Relaxed crystal structures

CsErFeSe3 (Cmcm), relaxed in r2SCAN:
{"group": "Cmcm", "cell": {"a": 4.124, "b": 16.198, "c": 10.753}, "sites": [["Cs", "4c", 0, 0.256, 0.25], ["Er", "4a", 0, 0, 0], ["Fe", "4c", 0, 0.5295, 0.25], ["Se", "4c", 0, 0.942, 0.25], ["Se", "8f", 0, 0.3865, 0.5618]]}
